Relaxed structures from a DFT study of interstitial Zn in ScAl7N8 (Cm)

They can include metastable forms and reference structures, such as a clean host or a free molecule. Learned potentials proposed many of the starting structures, and made any amorphous part.

A periodic cell (Al56N64Sc8Zn), relaxed in r2SCAN:
129
Lattice="-10.0372 -6.3218 -0.0035 10.0372 -6.3218 0.0035 0.0141 -6.3218 10.9645" pbc="T T T"
Sc 0 -12.571 0.026
Sc 4.935 -9.487 0.01
N -2.864 -9.446 -0.001
Sc -0.035 -6.413 0.044
N -7.952 -6.307 0.009
Al -5.004 -6.311 0.024
N -3.096 -6.276 0.003
N 2.147 -6.305 0.037
Al 5.077 -6.3 0.033
N 7.009 -6.309 0.017
Al 0.021 -3.156 0.043
N -2.965 -3.146 0.008
N 1.988 -3.149 0.027
Al -0.826 -9.335 0.063
Al -7.488 -7.886 0.947
Al -2.469 -4.699 0.948
Al -2.54 -11.102 1.008
Al 2.654 -11.094 0.965
N -0.673 -10.923 1.021
Al 7.567 -7.917 0.95
N -5.586 -7.821 0.998
Al 2.736 -7.828 1.04
N 4.58 -7.751 1.05
N -5.519 -4.88 1.048
N 4.469 -4.798 0.998
Al 2.564 -4.728 0.958
N -0.58 -4.636 0.998
N -0.573 -1.634 0.982
Al -2.689 -7.773 1.069
N -0.902 -7.849 1.209
Al 0.023 -11.001 2.746
N 1.932 -11.028 2.739
Al -10.008 -7.903 2.746
Al -5.014 -11.072 2.778
N -3.112 -11.07 2.799
N -8.094 -7.907 2.76
Al -5.072 -7.878 2.803
Al -0.004 -7.899 2.791
N 1.93 -7.914 2.753
Al 5.114 -7.871 2.797
N 7.007 -7.877 2.791
Al -4.951 -4.766 2.784
N -3.05 -4.752 2.785
Al 0.025 -4.718 2.751
N 1.942 -4.726 2.764
N -3.199 -7.868 2.867
N -0.646 -9.469 3.581
N -5.688 -6.299 3.576
N 4.381 -6.322 3.563
N -0.602 -3.145 3.563
Al -2.415 -12.63 3.678
N -0.503 -12.615 3.667
Al 2.478 -12.623 3.654
Al -7.485 -9.484 3.671
N -5.58 -9.489 3.69
Al -2.533 -9.465 3.67
Al 2.588 -9.48 3.659
N 4.511 -9.474 3.674
Al 7.556 -9.479 3.664
Al -2.431 -6.315 3.692
N -0.514 -6.301 3.708
Al 2.498 -6.319 3.654
Sc -0.014 -15.801 5.508
N 1.976 -12.652 5.517
N -2.939 -12.636 5.487
Al 0.035 -12.638 5.524
Sc 5.02 -12.642 5.489
N -7.979 -9.489 5.497
Al -4.985 -9.486 5.523
N -3.031 -9.483 5.524
Sc 0.005 -9.482 5.5
N 2.072 -9.49 5.481
Al 5.053 -9.488 5.524
N 7.014 -9.482 5.518
N -2.947 -6.322 5.502
Al 0.043 -6.322 5.528
N 1.989 -6.334 5.503
Sc 5.026 -6.334 5.483
Al -2.464 -14.198 6.429
Al 2.553 -14.244 6.43
Al -7.48 -11.071 6.406
Al -2.435 -11.076 6.432
Al 2.54 -11.055 6.436
Al 7.578 -11.088 6.436
Al -2.439 -7.884 6.435
Al 2.548 -7.926 6.431
N -0.582 -14.115 6.488
N -0.559 -11.153 6.486
N -5.598 -10.989 6.459
N 4.418 -10.973 6.473
N -5.603 -7.99 6.47
N 4.426 -8.001 6.472
N -0.561 -7.808 6.489
N -0.578 -4.847 6.475
N -3.125 -14.215 8.222
N -8.078 -11.094 8.222
Al -4.898 -11.09 8.188
N -3.027 -11.064 8.227
Al 5.019 -11.068 8.226
N 6.902 -11.093 8.22
Al -4.906 -7.9 8.202
N -3.022 -7.898 8.239
N 1.95 -7.899 8.248
Al 5.018 -7.914 8.227
Al 0.023 -4.76 8.232
N 1.974 -14.275 8.281
Al -0.034 -14.209 8.274
Al 0.025 -11.085 8.26
N 1.947 -11.093 8.257
Al 0.035 -7.889 8.254
N -5.422 -9.503 8.931
N -0.714 -15.874 9.026
Al 2.807 -15.925 8.982
Al -2.562 -15.824 9.019
N -0.655 -12.625 9.048
N 4.404 -9.491 9.042
Al -7.453 -12.654 9.142
N -5.542 -12.638 9.139
Al -2.516 -12.641 9.134
Al 7.556 -12.638 9.132
Al 2.51 -9.49 9.141
N -0.598 -6.318 9.053
N 4.517 -12.663 9.152
Al 2.614 -12.639 9.164
Al -2.44 -9.482 9.158
N -0.511 -9.481 9.158
Zn 1.181 -14.843 10.315
N 2.675 -15.837 10.925
Sc -4.977 -15.794 10.961

A periodic cell (Al28N32Sc4Zn), relaxed in r2SCAN:
65
Lattice="-5.0116 6.3218 5.4805 5.0116 6.3218 -5.4805 -5.0257 6.3218 -5.484" pbc="T T T"
Al -0.047 11.025 -8.27
N -0.643 9.483 -7.394
Al -2.526 9.483 -7.284
N -0.522 12.637 -7.31
Al -2.427 12.655 -7.291
N -2.876 6.298 -5.457
Al 0.041 6.425 -5.487
N 1.912 6.431 -5.515
Al -4.99 9.482 -5.451
Sc 0.014 9.482 -5.471
N 2.084 9.482 -5.484
Al 0.047 12.539 -5.489
N -2.875 12.666 -5.458
N -3.049 9.482 -5.439
Sc -5.006 12.751 -5.446
Sc -5.006 18.855 -5.446
N -0.597 7.844 -4.463
Al -2.468 7.899 -4.539
Al 2.572 7.922 -4.546
N -5.584 7.957 -4.544
N -5.584 11.006 -4.543
Al -2.467 11.065 -4.539
N -0.596 11.122 -4.465
Al -2.148 14.084 -4.525
Zn -3.851 15.794 -4.501
N -5.988 14.143 -4.404
N -5.994 17.471 -4.401
N -3.039 4.719 -2.793
Al -4.968 7.879 -2.786
Al -4.969 11.085 -2.786
N -3.042 14.248 -2.799
Al -5.064 14.259 -2.785
N -3.089 7.875 -2.748
Al 0.013 7.92 -2.693
N 1.953 7.91 -2.706
Al 0.012 11.046 -2.694
N -3.089 11.09 -2.749
Al 0.041 4.782 -2.618
N 1.892 4.768 -2.593
N -5.507 9.482 -2.057
N -0.642 6.351 -1.891
Al -7.385 9.482 -1.871
Al -2.56 9.483 -1.916
N -0.644 12.615 -1.892
Al -2.432 3.162 -1.819
N -0.542 3.159 -1.814
Al -2.518 6.315 -1.834
N -0.656 9.484 -1.812
Al -7.44 12.63 -1.809
N -5.535 12.647 -1.829
Al -2.521 12.65 -1.834
N -3.095 6.213 -0.033
N -7.227 9.477 0.019
Sc -5.074 9.483 -0.041
N -2.91 9.483 -0.005
Al -0.91 9.487 0.139
Al -2.44 4.72 0.934
N -5.303 7.721 1.037
Al -2.794 7.779 1.013
Al -7.169 11.195 0.956
N -5.309 11.242 1.037
Al -2.798 11.187 1.013
N -3.059 4.732 2.775
Al -4.967 7.86 2.863
N -3.116 7.874 2.887

A periodic cell (Al28N32Sc4Zn, charge -2), relaxed in r2SCAN:
65
Lattice="-5.0116 6.3218 5.4805 5.0116 6.3218 -5.4805 -5.0257 6.3218 -5.484" pbc="T T T"
Al -0.034 11.003 -8.215
N -0.634 9.458 -7.349
Al -2.423 12.619 -7.263
N -0.524 12.622 -7.281
Al -2.538 9.459 -7.237
N 1.857 6.38 -5.476
N -2.777 6.336 -5.44
Al -0.038 6.373 -5.428
Al -4.998 9.457 -5.409
N -3.047 9.457 -5.391
Sc 0.047 9.456 -5.421
N 2.111 9.459 -5.446
Al -0.041 12.547 -5.426
N -2.778 12.578 -5.441
Sc -4.924 12.939 -5.406
Zn -3.959 15.77 -5.445
Sc -4.924 18.62 -5.402
N -5.558 7.874 -4.556
Al 2.599 7.859 -4.554
N -5.558 11.04 -4.554
Al -2.446 7.884 -4.5
Al -2.445 11.031 -4.503
Al -2.335 14.147 -4.538
N -0.574 7.836 -4.412
N -0.573 11.078 -4.413
N -6.089 14.163 -4.26
N -6.096 17.406 -4.259
Al -4.96 7.823 -2.802
Al -4.959 11.091 -2.801
N -3.074 4.706 -2.724
N -3.096 7.833 -2.728
N 1.982 7.88 -2.714
N -3.095 11.083 -2.729
Al -5.046 14.233 -2.732
N -3.076 14.211 -2.725
Al -0.024 4.767 -2.554
Al 0.015 7.913 -2.633
Al 0.015 11.009 -2.635
N 1.827 4.737 -2.519
N -5.423 9.457 -2.101
Al -7.278 9.458 -1.963
Al -2.626 9.458 -1.901
N -0.755 9.462 -1.854
Al -2.466 3.136 -1.808
N -0.581 3.136 -1.76
Al -2.533 6.296 -1.785
N -0.656 6.354 -1.819
Al -7.436 12.62 -1.783
N -5.538 12.615 -1.801
Al -2.534 12.62 -1.787
N -0.656 12.565 -1.817
N -7.129 9.465 -0.08
N -3.156 6.215 0.008
Sc -5.114 9.458 -0.013
N -2.964 9.457 0.027
Al -1.051 9.465 0.242
Al -2.412 4.735 0.928
Al -7.345 11.09 0.945
N -5.396 7.717 1.11
Al -2.875 7.751 1.087
N -5.382 11.201 1.109
Al -2.884 11.167 1.088
N -3.031 4.715 2.768
Al -5.035 7.83 2.924
N -3.183 7.858 2.958

A periodic cell (Al56N64Sc8Zn, charge -2), relaxed in r2SCAN:
129
Lattice="-10.0372 -6.3218 -0.0035 10.0372 -6.3218 0.0035 0.0141 -6.3218 10.9645" pbc="T T T"
Sc -5.019 -9.482 0.035
Al 0.034 -9.483 0.021
N 2.005 -9.482 0.028
Sc 4.996 -9.482 0.025
N -7.95 -6.313 0.026
N -3.042 -6.323 0.013
N 2.087 -6.33 0.029
N 6.995 -6.32 0.016
N -2.97 -3.16 0.012
Al 0.035 -3.161 0.046
Al -4.98 -6.315 0.06
Al 5.057 -6.327 0.062
N 1.989 -3.16 0.066
Al -2.48 -11.047 0.927
Al -2.48 -7.917 0.928
Al 7.574 -7.905 0.928
Al -2.462 -4.738 0.924
Al 2.576 -11.081 0.968
N -0.6 -10.965 0.97
N -0.6 -8.001 0.969
Al -7.45 -7.878 0.96
Al 2.576 -7.884 0.967
N -5.576 -7.801 1.022
N 4.454 -7.806 1.029
N -5.583 -4.836 1.027
Al 2.587 -4.764 0.964
N 4.461 -4.841 1.025
N -0.575 -4.669 0.959
N -0.575 -1.652 0.96
N -3.072 -11.083 2.741
Al -0.007 -11.065 2.726
N 1.878 -11.081 2.74
Al -9.907 -7.886 2.694
N -3.072 -7.882 2.741
Al -0.007 -7.901 2.726
N 1.878 -7.885 2.74
N 6.998 -7.917 2.735
Al 0.13 -4.757 2.697
N -3.038 -4.727 2.732
Al -4.986 -11.108 2.801
Al 5.06 -11.031 2.823
N -8.02 -7.886 2.757
Al -4.986 -7.857 2.801
Al 5.058 -7.932 2.821
N 2.017 -4.757 2.76
N -0.373 -3.161 3.394
N -0.631 -9.483 3.516
Al 7.815 -9.483 3.486
Al -2.427 -12.656 3.642
N -0.52 -12.658 3.624
Al -2.525 -9.483 3.631
Al 2.437 -9.483 3.553
N 4.268 -9.482 3.556
N 4.416 -6.356 3.614
N -5.62 -6.288 3.611
Al -2.427 -6.309 3.642
N -0.52 -6.307 3.624
Al 2.533 -12.626 3.677
Al -7.441 -9.483 3.677
N -5.512 -9.483 3.669
Al 2.531 -6.339 3.676
N 7.93 -9.482 5.341
Zn 6.088 -9.486 5.375
Al -0.02 -12.66 5.491
N 1.89 -12.685 5.473
N -2.813 -12.585 5.461
Sc 5.112 -12.351 5.544
N -7.91 -9.483 5.493
Al -4.982 -9.482 5.529
N -2.981 -9.483 5.496
Sc -0.037 -9.483 5.457
N 2.059 -9.482 5.498
Sc 9.993 -9.482 5.482
Sc 5.11 -6.612 5.544
N -2.811 -6.382 5.461
Al -0.021 -6.304 5.491
N 1.889 -6.279 5.472
Al 4.009 -9.478 5.739
Al -2.368 -14.189 6.361
Al 2.601 -14.227 6.408
Al -7.437 -11.06 6.405
Al -2.448 -11.064 6.423
Al 7.67 -11.099 6.365
N -5.534 -11.042 6.434
N -5.535 -7.922 6.433
Al -2.446 -7.902 6.423
N -0.487 -14.077 6.537
N -0.525 -11.131 6.499
N -0.523 -7.834 6.499
N -0.487 -4.888 6.537
Al 2.234 -11.195 6.558
Al 2.23 -7.768 6.56
N 4.01 -11.088 6.717
N 4.006 -7.87 6.718
N -3.104 -14.242 8.2
Al 0.081 -14.197 8.249
Al -9.957 -11.09 8.245
Al -4.982 -11.062 8.205
N -3.062 -11.053 8.237
N 6.933 -11.045 8.204
Al -4.982 -7.903 8.205
N -3.062 -7.913 8.237
N 1.992 -14.201 8.26
N -8.046 -11.086 8.257
Al -0.063 -11.082 8.307
Al 5.002 -11.033 8.258
Al -0.063 -7.884 8.308
Al 5.002 -7.931 8.257
N 1.8 -11.089 8.394
N 1.799 -7.876 8.396
N -5.602 -9.482 9.025
Al -2.437 -15.804 9.096
N -0.5 -15.805 9.145
Al 2.554 -15.805 9.124
Al -2.539 -12.671 9.116
N -0.667 -12.673 9.057
Al 7.498 -12.616 9.12
N 4.365 -9.482 9.093
N -0.668 -6.292 9.057
N 4.519 -12.651 9.196
Al -7.43 -12.644 9.172
N -5.518 -12.635 9.193
Al 2.607 -12.643 9.174
Al -2.48 -9.483 9.158
N -0.587 -9.483 9.191
Al 2.473 -9.482 9.17
N -2.938 -15.804 10.936
Sc -10.009 -12.629 10.949
Sc 0.028 -12.658 10.953

A periodic cell (Al56N64Sc8Zn, charge -2), relaxed in r2SCAN:
129
Lattice="-10.0372 -6.3218 -0.0035 10.0372 -6.3218 0.0035 0.0141 -6.3218 10.9645" pbc="T T T"
Al 0.023 -9.488 0.027
N 1.985 -9.44 0.009
N 2.199 -6.446 0.011
Sc 0.103 -6.144 0.035
Al -0.619 -3.302 0.014
N -7.907 -6.011 0.094
Al -2.477 -11.061 0.908
N -0.581 -11.024 0.941
N -0.574 -7.96 0.945
Al -2.479 -7.937 0.903
Al 2.595 -7.948 0.94
Al -7.439 -7.661 0.887
Al 2.602 -10.913 1.002
N 4.496 -7.874 0.993
Al 7.521 -7.891 0.971
N -5.586 -7.782 0.993
N -5.524 -4.783 1.003
Al -2.678 -4.845 1.013
N -0.69 -1.707 1.024
Al 2.818 -5.038 1.097
N 4.663 -4.982 1.065
N -0.899 -4.797 1.16
Al 0.031 -11.057 2.703
N -8.102 -7.918 2.704
Al -4.979 -7.892 2.729
N -3.071 -7.896 2.75
Al 0.025 -7.921 2.71
N 1.956 -7.93 2.742
Al 0.032 -1.638 2.719
Al -4.883 -11.116 2.792
N -3.002 -11.097 2.779
Al 5.014 -11.085 2.792
N 1.95 -11.025 2.778
Al 5.061 -7.904 2.764
N 6.954 -7.9 2.788
N -3.16 -4.771 2.846
Al 0.009 -4.756 2.753
N 1.941 -4.796 2.787
N -0.602 -9.49 3.532
N -5.678 -6.345 3.537
Al 2.48 -12.653 3.627
Al -7.453 -9.505 3.595
N -5.525 -9.505 3.635
Al -2.478 -9.485 3.634
Al 2.518 -6.345 3.644
N 4.406 -6.345 3.559
N -0.611 -3.182 3.565
Al -2.383 -12.661 3.659
N -0.48 -12.666 3.656
Al 2.58 -9.486 3.651
N 4.489 -9.482 3.673
Al 7.541 -9.503 3.652
N -0.527 -6.351 3.679
Al -2.434 -6.337 3.661
N -7.96 -9.484 5.445
N 2.086 -9.5 5.43
N 1.984 -6.296 5.424
N -2.899 -12.653 5.473
Sc -4.964 -12.626 5.466
Al 0.046 -12.643 5.516
N 1.992 -12.648 5.49
Sc -10.026 -9.488 5.491
Al -4.999 -9.493 5.492
N -3.041 -9.498 5.487
Sc 0.011 -9.477 5.482
Al 5.088 -9.492 5.497
N 7.037 -9.489 5.508
Sc -5.028 -6.335 5.459
N -2.964 -6.325 5.477
Al 0.041 -6.338 5.505
Al 2.611 -7.884 6.228
Al -2.431 -14.215 6.432
Al 2.537 -14.246 6.419
Al -7.502 -11.069 6.42
Al -2.445 -11.084 6.426
Al 7.594 -11.092 6.429
N -5.62 -10.976 6.444
Al 2.562 -11.049 6.397
N 4.45 -10.976 6.445
N -5.62 -8.006 6.442
N 4.493 -7.984 6.407
Al -2.477 -7.891 6.407
N -0.621 -7.81 6.435
N -0.553 -14.128 6.489
N -0.564 -11.157 6.475
N -0.566 -4.845 6.465
N 1.918 -7.82 7.857
Al -4.947 -14.22 8.192
N -3.047 -14.232 8.226
N 1.953 -14.194 8.238
Al -9.985 -11.089 8.234
N -8.093 -11.095 8.23
Al -5.058 -11.085 8.213
N -3.144 -11.092 8.206
N 6.984 -11.061 8.232
N 1.961 -11.032 8.211
Al 5.082 -11.045 8.206
Al -5.024 -7.912 8.199
N -3.137 -7.893 8.197
Al 0.062 -7.897 8.201
Al 0.038 -14.185 8.268
Al 0.038 -11.039 8.272
Al 2.58 -9.283 8.816
N 4.444 -9.463 8.935
N -5.647 -9.487 9.004
Al -2.535 -9.485 9.014
N -0.696 -9.455 9.008
N -0.601 -6.333 9.012
N -0.521 -15.804 9.14
Al 2.498 -15.826 9.123
N -5.585 -12.679 9.119
Al 7.565 -12.662 9.11
Al -2.503 -12.643 9.14
N -0.616 -12.616 9.071
N 4.519 -12.633 9.125
Al -2.45 -15.81 9.159
Al -7.54 -12.835 9.221
Al 2.61 -12.61 9.154
N 1.873 -8.196 10.217
N -3.121 -12.687 10.949
N 7.03 -12.682 10.945
Sc -4.949 -9.491 10.916
N -2.857 -9.518 10.929
Sc 0.131 -6.458 10.93
N -3.016 -15.826 10.956
Al 5.124 -12.71 10.964
Al -5.034 -12.647 10.955
Zn 1.669 -9.905 10.952
Sc 4.801 -9.535 10.965

A periodic cell (Al28N32Sc4Zn, charge -2), relaxed in r2SCAN:
65
Lattice="-5.0116 6.3218 5.4805 5.0116 6.3218 -5.4805 -5.0257 6.3218 -5.484" pbc="T T T"
Al -0.034 11.012 -8.075
N -0.621 9.385 -7.375
Al -2.489 9.433 -7.285
Al -2.405 12.647 -7.287
N -0.519 12.679 -7.293
Al -2.524 15.784 -7.321
N -3.201 15.667 -5.567
Sc 0.055 9.308 -5.476
N 2.157 9.417 -5.467
Al -4.949 9.534 -5.487
N -3.043 9.497 -5.476
Sc -4.985 12.606 -5.517
N -2.92 12.635 -5.479
N 2.846 6.364 -5.417
Al -2.427 11.06 -4.592
N -0.549 11.09 -4.61
Al -2.437 14.232 -4.598
N -0.777 7.728 -4.499
Al -2.662 7.938 -4.494
Al 2.8 7.968 -4.482
N -5.573 10.974 -4.486
N -5.588 14.239 -4.503
N -5.366 8.081 -4.423
N -5.322 17.199 -4.441
Al 0.088 4.79 -2.975
Al 0.032 7.812 -2.814
N 1.972 7.859 -2.776
N -3.019 11.042 -2.775
Al 0.024 11.007 -2.842
N -3.039 14.227 -2.758
N -3.072 7.891 -2.657
Al -4.999 11.106 -2.66
Al -5.007 14.155 -2.727
N 2.139 4.724 -2.603
Al -4.946 7.966 -2.632
N -3.201 4.696 -2.548
N -0.474 12.627 -2.099
N -0.58 6.274 -1.982
Al -7.748 12.644 -2.029
N -5.918 12.651 -2.047
N -0.514 9.437 -1.926
N -5.648 9.519 -1.879
Al -2.401 9.47 -1.853
Al -2.376 12.649 -1.902
Al -2.394 3.155 -1.828
N -0.488 3.176 -1.844
Al -2.474 6.275 -1.838
Al -0.057 9.369 -0.052
Al -6.094 12.453 -0.051
N -8.007 12.648 -0.074
Al -4.955 6.338 0.013
N -3.003 6.292 0.024
N -2.707 9.449 -0.025
Zn -3.937 12.181 -0.009
Sc -0.115 12.657 -0.037
Sc -4.92 9.748 0.082
Al -2.422 4.696 0.925
N -5.564 7.872 0.889
Al -2.426 7.879 0.921
Al -8.015 10.895 1.021
N -6.218 10.949 1.111
Al -2.286 10.948 1.067
N -3.128 4.657 2.677
Al -4.996 7.952 2.651
N -3.135 7.969 2.673

A periodic cell (Al56N64Sc8Zn, charge -2), relaxed in r2SCAN:
129
Lattice="-10.0372 -6.3218 -0.0035 10.0372 -6.3218 0.0035 0.0141 -6.3218 10.9645" pbc="T T T"
Sc -5.005 -9.478 0.033
N -2.932 -9.48 -0.002
Al 0.014 -9.475 0.045
N 1.95 -9.478 0.016
N -7.992 -6.298 0.021
Al -4.986 -6.306 0.043
N -3.022 -6.314 0.027
Sc -0.038 -6.32 0.025
N 2.035 -6.322 0.016
Al 5.047 -6.317 0.029
N 7.01 -6.31 0.01
N 1.979 -3.182 0.071
Al 2.512 -11.059 0.95
Al -2.445 -11.046 0.943
Al -7.522 -7.88 0.939
Al 2.54 -7.893 0.937
Al 7.591 -7.905 0.933
Al -2.464 -4.694 0.924
N -0.574 -10.971 0.999
N -0.574 -8.001 1.024
Al -2.448 -7.922 0.955
N -5.647 -7.793 0.966
N 4.433 -7.817 0.959
N -5.647 -4.815 0.96
Al 2.532 -4.765 0.968
N 4.422 -4.833 0.986
N -0.592 -4.604 0.957
N -0.568 -1.654 0.98
Al -4.948 -11.071 2.726
N -3.055 -11.054 2.738
Al 4.963 -11.027 2.716
Al -5.081 -7.907 2.722
N -3.201 -7.938 2.705
N 1.973 -7.897 2.739
Al 5.092 -7.886 2.71
N 6.99 -7.877 2.735
N -3.203 -4.662 2.68
Al -0.039 -4.733 2.737
Al 0.007 -14.226 2.753
Al 0.009 -10.996 2.785
N 1.925 -11.032 2.759
N -8.119 -7.915 2.764
N 1.897 -4.751 2.766
Al 0.022 -7.839 2.876
Al -2.708 -6.288 3.447
N -0.897 -6.247 3.42
N -5.674 -6.305 3.508
N 4.524 -6.322 3.456
N -0.649 -3.153 3.548
Al 2.468 -12.629 3.641
N -5.61 -9.497 3.636
Al -2.512 -9.466 3.649
Al 7.5 -9.467 3.63
N -0.643 -9.445 3.595
N 4.498 -9.448 3.645
Al 2.651 -6.299 3.6
Al -2.457 -12.627 3.671
N -0.527 -12.627 3.663
Al -7.511 -9.508 3.657
Al 2.585 -9.467 3.668
N -3.172 -9.537 5.434
Zn 1.092 -6.937 5.428
Al -1.024 -6.462 5.417
N -2.991 -6.311 5.412
N 1.989 -12.67 5.503
N -2.958 -12.634 5.485
Al 0.012 -12.616 5.515
Sc 4.957 -12.644 5.452
N 2.24 -9.576 5.474
N -7.97 -9.505 5.5
Al -5.046 -9.499 5.471
Al 5.012 -9.492 5.51
N 6.964 -9.461 5.477
Sc 4.894 -6.323 5.511
N 2.789 -6.23 5.503
Sc -0.027 -3.243 5.487
Sc 0.072 -9.251 5.582
Al -2.485 -14.188 6.415
N -0.58 -14.155 6.449
Al 2.527 -14.249 6.428
Al -2.454 -11.06 6.398
N -0.559 -11.109 6.448
Al 2.571 -11.089 6.437
Al -7.334 -11.002 6.479
N 4.48 -11.013 6.501
Al 7.425 -11 6.463
N -5.61 -7.987 6.474
Al -2.846 -8.033 6.505
N -0.752 -4.873 6.458
N -5.483 -10.889 6.555
Al 2.655 -8.065 6.614
N 4.546 -8.069 6.563
N -1.114 -7.927 6.631
Al 0.129 -7.848 8.036
Al 0.021 -14.213 8.218
N 1.935 -14.216 8.244
N -8.106 -11.098 8.222
Al 0.037 -11.048 8.212
Al 0.012 -4.811 8.175
Al -4.939 -14.256 8.29
N -3.032 -14.238 8.263
Al 4.928 -14.246 8.289
N 1.96 -11.075 8.255
Al 5.033 -11.067 8.275
N 6.927 -11.058 8.274
Al -4.918 -11.016 8.271
N -3.02 -11.025 8.253
N -3.255 -7.926 8.342
N 2.086 -7.908 8.441
N -0.594 -12.639 9.026
N -0.615 -6.351 8.991
Al -2.417 -15.815 9.147
N -0.505 -15.83 9.13
Al 2.463 -15.827 9.137
Al 7.538 -12.675 9.101
Al -2.476 -12.63 9.127
N -5.706 -9.501 9.06
N 4.435 -9.512 9.089
Al -2.383 -9.444 9.123
N -0.475 -9.449 9.126
Al -7.403 -12.636 9.184
N -5.48 -12.618 9.168
Al 2.541 -12.64 9.162
N 4.442 -12.638 9.176
Al 2.547 -9.509 9.213
Sc -4.992 -9.479 10.947
N -2.92 -9.462 10.943
Sc 0.001 -6.311 10.925
Al 0.052 -9.46 10.962

A periodic cell (Al28N32Sc4Zn, charge -1, atomic moments summing to 0.5 μB), relaxed in r2SCAN:
65
Lattice="-5.0116 6.3218 5.4805 5.0116 6.3218 -5.4805 -5.0257 6.3218 -5.484" pbc="T T T"
Sc -0.034 12.628 -10.93
Al -0.001 11.045 -8.251
N -0.756 9.469 -7.54
N -0.578 12.643 -7.395
Al -2.671 9.471 -7.316
Al -2.485 12.649 -7.344
Sc -0.008 9.414 -5.584
Al -4.629 15.906 -5.566
N -2.72 15.977 -5.591
N -2.977 6.367 -5.471
Al 0.07 6.443 -5.474
N -2.901 12.626 -5.528
Al -0.133 12.578 -5.519
N 2.026 6.323 -5.432
N -3.077 9.506 -5.448
N 2.093 9.542 -5.433
Al -5.01 9.56 -5.442
Sc -5.094 12.853 -5.367
Al 2.549 7.946 -4.559
Al -2.485 11.082 -4.554
Al -2.495 7.931 -4.533
N -5.607 8.026 -4.535
N -5.611 11.078 -4.516
N -0.622 11.106 -4.51
Al -2.577 14.235 -4.523
N -5.637 17.176 -4.546
N -0.631 7.861 -4.446
N -4.454 14.501 -4.332
Zn -6.255 15.077 -3.986
Al -4.982 7.929 -2.775
Al -4.971 11.078 -2.768
Al 0.036 11.055 -2.778
N -3.1 4.734 -2.737
Al 0.021 4.843 -2.69
N 1.907 4.771 -2.738
N -3.089 7.925 -2.726
Al 0.006 7.907 -2.716
N 1.919 7.912 -2.745
N -3.069 11.065 -2.738
N -2.647 14.217 -2.576
Al -4.592 14.226 -2.417
N -5.626 9.494 -2.075
Al -7.463 9.53 -1.99
N -0.65 6.383 -1.857
N -0.589 12.529 -1.877
N -0.516 3.274 -1.786
Al -2.544 6.348 -1.819
Al -2.482 9.49 -1.792
N -0.501 9.486 -1.779
N -5.549 12.627 -1.84
Al -2.422 12.557 -1.77
Al -7.5 12.688 -1.842
Al -2.383 3.233 -1.744
N -3.222 6.264 -0.052
Sc -5.314 9.601 -0.06
N -3.261 9.582 -0.099
Al -2.487 4.804 0.925
Al -3.214 7.889 0.937
Al -2.574 11.012 0.914
N -5.5 7.813 0.958
Al -7.407 11.206 0.966
N -5.564 11.307 1.039
N -3.081 4.793 2.718
Al -5.247 7.884 2.84
N -3.351 7.872 2.899

A periodic cell (Al28N32Sc4Zn, charge +1, atomic moments summing to 0.7 μB), relaxed in r2SCAN:
65
Lattice="-5.0116 6.3218 5.4805 5.0116 6.3218 -5.4805 -5.0257 6.3218 -5.484" pbc="T T T"
Al -0.063 11.045 -8.206
N -0.63 9.456 -7.399
Al -2.515 9.456 -7.294
Al -2.439 12.64 -7.297
N -0.529 12.631 -7.3
Al 0.066 6.37 -5.476
N 1.957 6.373 -5.512
Al -4.987 9.456 -5.458
N -3.044 9.455 -5.455
Sc 0.012 9.456 -5.467
N 2.082 9.456 -5.495
Al 0.07 12.538 -5.481
N -2.902 12.631 -5.476
Sc -5.01 12.676 -5.47
Sc -5.01 18.877 -5.47
Al -2.464 7.869 -4.556
Al -2.463 11.041 -4.557
Al -2.179 14.054 -4.551
N -0.591 7.801 -4.484
N -5.591 7.943 -4.535
Al 2.569 7.903 -4.548
N -5.59 10.968 -4.534
N -0.589 11.111 -4.483
N -5.838 14.2 -4.434
N -5.844 17.358 -4.435
Zn -3.892 15.759 -4.329
N -3.073 4.674 -2.81
N -3.093 7.846 -2.765
Al -4.976 7.865 -2.782
Al -4.974 11.044 -2.782
N -3.091 11.064 -2.765
N -3.073 14.242 -2.813
Al 0.062 4.75 -2.656
Al 0.017 7.878 -2.718
N 1.946 7.882 -2.719
Al 0.019 11.033 -2.718
Al -5.081 14.185 -2.719
N 1.931 4.741 -2.639
N -5.53 9.455 -2.031
Al -2.565 9.454 -1.954
Al -2.513 6.286 -1.854
N -0.638 6.309 -1.916
Al -7.417 9.454 -1.873
N -0.644 9.457 -1.855
Al -2.514 12.626 -1.857
N -0.638 12.604 -1.919
Al -2.412 3.136 -1.815
N -0.52 3.133 -1.829
Al -7.449 12.589 -1.814
N -5.54 12.598 -1.816
N -3.052 6.217 -0.028
N -7.348 9.45 0.024
Sc -5.084 9.457 -0.033
N -2.879 9.458 -0.023
Al -0.898 9.458 0.02
N -7.915 12.6 0.006
Al -2.441 4.686 0.932
Al -7.203 11.17 0.931
N -5.344 7.709 1.019
Al -2.69 7.776 0.996
Al -2.691 11.139 0.996
N -5.354 11.2 1.021
N -3.063 4.706 2.762
Al -4.946 7.841 2.824
N -3.077 7.846 2.844
